Relaxed crystal structures

Li17Sr6Si6 (Fm-3m), relaxed in r2SCAN:
{"group": "Fm-3m", "cell": {"a": 13.541}, "sites": [["Sr", "24e", 0.2202, 0, 0], ["Li", "4b", 0.5, 0.5, 0.5], ["Si", "24d", 0, 0.25, 0.25], ["Li", "32f", 0.3657, 0.3657, 0.3657], ["Li", "32f", 0.1702, 0.1702, 0.1702]]}

Li17Sr6Rh6 (Fm-3m), relaxed in r2SCAN:
{"group": "Fm-3m", "cell": {"a": 13.249}, "sites": [["Sr", "24e", 0.2203, 0, 0], ["Li", "4b", 0.5, 0.5, 0.5], ["Rh", "24d", 0, 0.25, 0.25], ["Li", "32f", 0.367, 0.367, 0.367], ["Li", "32f", 0.1736, 0.1736, 0.1736]]}

Li16Sr6AgSi6 (Fm-3m), relaxed in r2SCAN:
{"group": "Fm-3m", "cell": {"a": 13.453}, "sites": [["Sr", "24e", 0.2214, 0, 0], ["Ag", "4b", 0.5, 0.5, 0.5], ["Si", "24d", 0, 0.25, 0.25], ["Li", "32f", 0.3689, 0.3689, 0.3689], ["Li", "32f", 0.1707, 0.1707, 0.1707]]}

Li17Sr6Si7 (Fm-3m), relaxed in r2SCAN:
{"group": "Fm-3m", "cell": {"a": 13.671}, "sites": [["Sr", "24e", 0.2252, 0, 0], ["Li", "4b", 0.5, 0.5, 0.5], ["Si", "24d", 0, 0.25, 0.25], ["Si", "4a", 0, 0, 0], ["Li", "32f", 0.3582, 0.3582, 0.3582], ["Li", "32f", 0.1619, 0.1619, 0.1619]]}

Li17Sr6Ni6 (Fm-3m), relaxed in r2SCAN:
{"group": "Fm-3m", "cell": {"a": 13.448}, "sites": [["Sr", "24e", 0.217, 0, 0], ["Li", "4b", 0.5, 0.5, 0.5], ["Ni", "24d", 0, 0.25, 0.25], ["Li", "32f", 0.3687, 0.3687, 0.3687], ["Li", "32f", 0.1745, 0.1745, 0.1745]]}
